Relaxed crystal structures

ScZr2Ni (Cmcm), relaxed in r2SCAN:
{"group": "Cmcm", "cell": {"a": 3.239, "b": 10.584, "c": 9.285}, "sites": [["Sc", "4c", 0, 0.0788, 0.25], ["Zr", "8f", 0, 0.3657, 0.0525], ["Ni", "4c", 0, 0.7773, 0.25]]}

Sc2Mg2Zr (I4/mmm), relaxed in r2SCAN:
{"group": "I4/mmm", "cell": {"a": 3.264, "c": 22.057}, "sites": [["Sc", "4e", 0, 0, 0.4004], ["Mg", "4e", 0, 0, 0.2032], ["Zr", "2a", 0, 0, 0]]}

Sc2Mg2Zr (I4/mmm), relaxed in r2SCAN:
{"group": "I4/mmm", "cell": {"a": 3.287, "c": 21.535}, "sites": [["Zr", "2a", 0, 0, 0], ["Mg", "4e", 0, 0, 0.4032], ["Sc", "4e", 0, 0, 0.199]]}

Sc3Zr2In3 (Immm), relaxed in r2SCAN:
{"group": "Immm", "cell": {"a": 4.297, "b": 4.457, "c": 18.841}, "sites": [["Sc", "2a", 0, 0, 0], ["Sc", "4j", 0.5, 0, 0.3787], ["Zr", "4i", 0, 0, 0.2454], ["In", "2c", 0.5, 0.5, 0], ["In", "4j", 0.5, 0, 0.1279]]}

Sc3Zr2In3 (P63/mcm), relaxed in r2SCAN:
{"group": "P6_3/mcm", "cell": {"a": 8.541, "c": 6.023}, "sites": [["Zr", "4d", "1/3", "2/3", 0], ["Sc", "6g", 0.2376, 0, 0.25], ["In", "6g", 0.6049, 0, 0.25]]}
